Relaxed structures: Pm-3m LaB6(111) on P63/mmc Mg(0001)

4 cells of LaB6(111) on 13 of Mg(0001), with [1-10] along [7-5-20]; the film is strained by −3.4% and −3.4% in the plane and +3.0% along its normal. The learned potential PET-MAD placed the film on the substrate, for up to three pairs of terminations. DFT then relaxed up to 6 Å on each side of the interface, with the rest of the substrate held and the rest of the film rigid, and the same atoms of each slab alone.

The interface (120 B, 20 La and 65 Mg atoms), relaxed in r2SCAN+rVV10:
205
Lattice="-3.1418 10.8834 0 -7.8544 -8.1625 0 0 0 38.4" pbc="T T F"
Mg -7.854 -4.534 7.6
Mg -4.713 -4.534 7.6
Mg -9.425 -1.814 7.6
Mg -6.283 -1.814 7.6
Mg -3.142 -1.814 7.6
Mg -7.854 0.907 7.6
Mg -4.713 0.907 7.6
Mg -1.571 0.907 7.6
Mg -9.425 3.628 7.6
Mg -6.283 3.628 7.6
Mg -3.142 3.628 7.6
Mg -4.713 6.349 7.6
Mg -3.142 9.07 7.6
Mg -7.853 -6.35 10.216
Mg -6.282 -3.629 10.216
Mg -7.853 -0.908 10.216
Mg -4.711 -0.908 10.216
Mg -1.57 -0.908 10.216
Mg -9.424 1.813 10.216
Mg -6.282 1.813 10.216
Mg -3.14 1.813 10.216
Mg -7.853 4.534 10.216
Mg -4.711 4.534 10.216
Mg -1.57 4.534 10.216
Mg -6.282 7.254 10.216
Mg -3.14 7.254 10.216
Mg -7.854 -4.535 12.813
Mg -4.713 -4.535 12.813
Mg -9.425 -1.814 12.813
Mg -6.284 -1.814 12.813
Mg -3.142 -1.814 12.813
Mg -7.854 0.907 12.813
Mg -4.713 0.907 12.813
Mg -1.571 0.907 12.813
Mg -9.425 3.628 12.813
Mg -6.284 3.628 12.813
Mg -3.142 3.628 12.813
Mg -4.713 6.349 12.813
Mg -3.142 9.069 12.813
Mg -1.675 -0.901 15.246
Mg -7.898 -6.361 15.254
Mg -6.283 -3.729 15.281
Mg -3.076 1.851 15.256
Mg -1.541 4.498 15.323
Mg -6.306 7.25 15.267
Mg -4.631 4.51 15.445
Mg -4.802 -0.971 15.52
Mg -7.95 -0.916 15.548
Mg -6.223 1.81 15.546
Mg -9.511 1.88 15.527
Mg -7.752 4.518 15.531
Mg -3.227 7.313 15.473
Mg -6.663 -5.957 17.847
Mg -7.579 -3.102 17.841
Mg -2.817 -1.829 17.849
Mg -0.875 0.254 17.802
Mg -3.823 0.939 17.817
Mg -4.804 -3.871 17.868
Mg -2.521 5.596 17.875
Mg -5.204 6.176 17.897
Mg -7.933 1.073 17.992
Mg -1.689 2.956 18.845
Mg -3.102 8.428 18.843
Mg -5.697 -1.063 18.893
Mg -7.099 4.133 18.884
B -5.668 -4.988 20.006
B -7.321 -4.573 19.997
B -6.141 -3.328 19.981
B -1.739 -0.891 19.954
B -3.415 -0.483 19.985
B -2.24 0.764 19.963
B -3.779 6.195 20.01
B -3.327 4.556 20.068
B -4.959 4.957 20.051
B -7.252 0.476 20.181
B -8.877 0.883 20.155
B -7.708 2.09 20.152
La -8.731 -1.99 20.731
La -4.844 2.076 20.743
La -10.278 3.389 20.73
La -6.377 7.482 20.76
B -8.532 -4.92 21.107
B -5.826 -2.126 21.132
B -4.596 -0.844 21.13
B -1.914 1.965 21.104
B -2.394 3.674 21.122
B -6.182 4.627 21.145
B -7.9 5.046 21.134
B -3.495 7.426 21.117
B -3.992 9.126 21.115
B -6.307 -0.426 21.167
B -10.133 0.531 21.153
B -7.406 3.354 21.163
B -0.942 2.256 22.546
B -4.858 -1.828 22.571
B -6.537 -1.42 22.581
B -5.333 -0.167 22.583
B -2.623 2.675 22.553
B -6.44 3.647 22.586
B -1.415 3.923 22.555
B -8.125 4.06 22.586
B -6.933 5.305 22.583
B -2.539 7.709 22.573
B -4.216 8.127 22.562
B -3.023 9.376 22.574
La -6.381 -4.303 22.995
La -2.453 -0.212 23.003
La -7.947 1.145 22.997
La -4.018 5.225 22.984
B -7.888 -6.777 23.606
B -8.976 -3.007 23.607
B -3.955 -2.697 23.621
B -7.771 -1.755 23.611
B -9.461 -1.333 23.607
B -5.046 1.076 23.615
B -3.84 2.33 23.604
B -10.552 2.439 23.617
B -5.526 2.751 23.611
B -9.346 3.69 23.614
B -6.621 6.526 23.626
B -5.419 7.77 23.617
B -6.926 -6.501 25.043
B -8.017 -2.727 25.041
B -2.993 -2.421 25.05
B -8.496 -1.061 25.041
B -0.275 0.419 25.044
B -4.084 1.357 25.041
B -5.768 1.777 25.043
B -9.588 2.717 25.045
B -4.562 3.021 25.041
B -1.845 5.854 25.04
B -5.656 6.799 25.049
B -4.198 -3.664 25.052
La -5.593 -1.123 25.572
La -1.666 2.958 25.572
La -7.164 4.319 25.572
La -3.237 8.4 25.572
B -6.613 -5.269 26.083
B -5.421 -4.016 26.083
B -7.103 -3.609 26.083
B -2.686 -1.188 26.083
B -1.494 0.065 26.083
B -8.184 0.172 26.083
B -3.175 0.472 26.083
B -6.992 1.426 26.083
B -8.674 1.832 26.083
B -4.257 4.254 26.083
B -3.064 5.507 26.083
B -4.746 5.914 26.083
B -5.661 -4.987 27.525
B -7.337 -4.574 27.525
B -6.142 -3.328 27.524
B -1.734 -0.905 27.525
B -3.41 -0.492 27.525
B -7.232 0.455 27.525
B -2.215 0.753 27.524
B -8.908 0.868 27.525
B -7.713 2.113 27.524
B -3.304 4.537 27.525
B -4.981 4.949 27.525
B -3.786 6.195 27.524
La -8.732 -2.032 28.039
La -4.805 2.049 28.039
La -10.303 3.41 28.039
La -6.376 7.491 28.039
B -8.573 -4.93 28.55
B -5.831 -2.079 28.547
B -4.646 -0.849 28.55
B -10.144 0.511 28.55
B -1.904 2.002 28.547
B -7.402 3.362 28.547
B -6.217 4.593 28.55
B -3.475 7.444 28.547
B -6.305 -0.436 28.551
B -2.378 3.645 28.551
B -7.876 5.005 28.551
B -3.949 9.087 28.551
B -4.89 -1.799 30.022
B -6.53 -1.394 30.025
B -5.36 -0.18 30.028
B -0.963 2.282 30.022
B -2.603 2.688 30.025
B -6.461 3.643 30.022
B -1.433 3.902 30.028
B -8.101 4.048 30.025
B -6.931 5.262 30.028
B -2.534 7.724 30.022
B -4.173 8.129 30.025
B -3.004 9.343 30.028
La -6.382 -4.298 30.411
La -2.455 -0.217 30.411
La -7.953 1.144 30.411
La -4.026 5.225 30.411
B -7.827 -6.836 30.846
B -3.9 -2.755 30.846
B -9.398 -1.394 30.846
B -5.471 2.687 30.846
B -8.955 -2.923 30.851
B -7.85 -1.777 30.853
B -5.028 1.158 30.851
B -3.923 2.304 30.853
B -10.526 2.518 30.851
B -9.421 3.665 30.853
B -6.598 6.6 30.851
B -5.494 7.746 30.853

The strained slab of Pm-3m LaB6(111) alone (120 B and 20 La atoms), relaxed in r2SCAN+rVV10:
140
Lattice="-3.1418 10.8834 0 -7.8544 -8.1625 0 0 0 24" pbc="T T F"
B -5.703 -4.942 6.648
B -7.254 -4.557 6.648
B -1.775 -0.861 6.648
B -3.327 -0.476 6.648
B -7.273 0.5 6.648
B -8.825 0.884 6.648
B -3.346 4.581 6.648
B -4.898 4.965 6.648
B -6.145 -3.405 6.653
B -2.218 0.676 6.653
B -7.716 2.036 6.653
B -3.789 6.118 6.653
La -8.723 -2.033 7.143
La -4.796 2.048 7.143
La -10.294 3.408 7.143
La -6.367 7.49 7.143
B -8.557 -4.932 7.533
B -5.82 -2.091 7.539
B -4.63 -0.851 7.533
B -6.295 -0.439 7.532
B -10.128 0.51 7.533
B -1.893 1.991 7.539
B -7.391 3.351 7.539
B -2.368 3.642 7.532
B -6.201 4.591 7.533
B -7.866 5.003 7.532
B -3.463 7.432 7.538
B -3.939 9.084 7.532
B -4.858 -1.819 8.988
B -6.544 -1.402 8.988
B -5.342 -0.153 8.989
B -0.931 2.263 8.988
B -2.616 2.679 8.988
B -6.429 3.623 8.988
B -1.415 3.928 8.989
B -8.114 4.039 8.988
B -6.912 5.289 8.989
B -2.502 7.705 8.988
B -4.187 8.121 8.988
B -2.985 9.37 8.989
La -6.366 -4.299 9.537
La -2.439 -0.218 9.537
La -7.937 1.143 9.537
La -4.01 5.224 9.537
B -7.875 -6.776 10.044
B -8.966 -3.009 10.044
B -3.948 -2.694 10.044
B -7.757 -1.754 10.044
B -9.446 -1.334 10.044
B -5.038 1.072 10.044
B -3.83 2.328 10.044
B -10.537 2.433 10.044
B -5.519 2.747 10.044
B -9.328 3.688 10.044
B -6.609 6.514 10.044
B -5.401 7.769 10.044
B -6.91 -6.505 11.476
B -4.188 -3.67 11.476
B -8.003 -2.73 11.475
B -2.983 -2.424 11.476
B -8.481 -1.064 11.476
B -0.261 0.411 11.476
B -4.076 1.351 11.475
B -5.759 1.772 11.476
B -9.574 2.712 11.475
B -4.554 3.017 11.476
B -1.832 5.853 11.476
B -5.647 6.793 11.475
La -5.582 -1.127 12.008
La -1.654 2.954 12.008
La -7.152 4.314 12.008
La -3.225 8.396 12.008
B -6.601 -5.273 12.518
B -5.409 -4.02 12.519
B -7.091 -3.614 12.519
B -2.674 -1.192 12.518
B -1.482 0.061 12.519
B -8.172 0.168 12.518
B -3.164 0.468 12.519
B -6.98 1.421 12.519
B -8.662 1.828 12.519
B -4.245 4.25 12.518
B -3.053 5.503 12.519
B -4.735 5.909 12.519
B -5.649 -4.991 13.961
B -7.325 -4.578 13.961
B -6.13 -3.333 13.959
B -1.722 -0.909 13.961
B -3.398 -0.497 13.961
B -7.22 0.451 13.961
B -2.203 0.749 13.959
B -8.896 0.864 13.961
B -7.701 2.109 13.959
B -3.293 4.532 13.961
B -4.969 4.945 13.961
B -3.774 6.19 13.959
La -8.72 -2.036 14.475
La -4.793 2.045 14.475
La -10.291 3.406 14.475
La -6.364 7.487 14.475
B -8.562 -4.935 14.985
B -5.82 -2.083 14.983
B -4.635 -0.853 14.985
B -6.293 -0.441 14.987
B -10.133 0.507 14.985
B -1.892 1.998 14.983
B -7.39 3.358 14.983
B -2.366 3.641 14.987
B -6.206 4.588 14.985
B -7.864 5.001 14.987
B -3.463 7.44 14.983
B -3.937 9.082 14.987
B -4.878 -1.803 16.458
B -6.518 -1.398 16.461
B -5.349 -0.184 16.464
B -0.951 2.278 16.458
B -2.591 2.683 16.461
B -6.449 3.638 16.458
B -1.422 3.897 16.464
B -8.089 4.044 16.461
B -6.92 5.258 16.464
B -2.522 7.719 16.458
B -4.162 8.125 16.461
B -2.992 9.339 16.464
La -6.371 -4.302 16.846
La -2.444 -0.221 16.846
La -7.942 1.14 16.846
La -4.014 5.221 16.846
B -7.815 -6.84 17.281
B -8.943 -2.927 17.287
B -3.888 -2.759 17.281
B -7.838 -1.781 17.289
B -9.386 -1.398 17.281
B -5.016 1.154 17.287
B -3.911 2.3 17.289
B -10.514 2.514 17.287
B -5.459 2.683 17.281
B -9.409 3.66 17.289
B -6.587 6.596 17.287
B -5.482 7.742 17.289
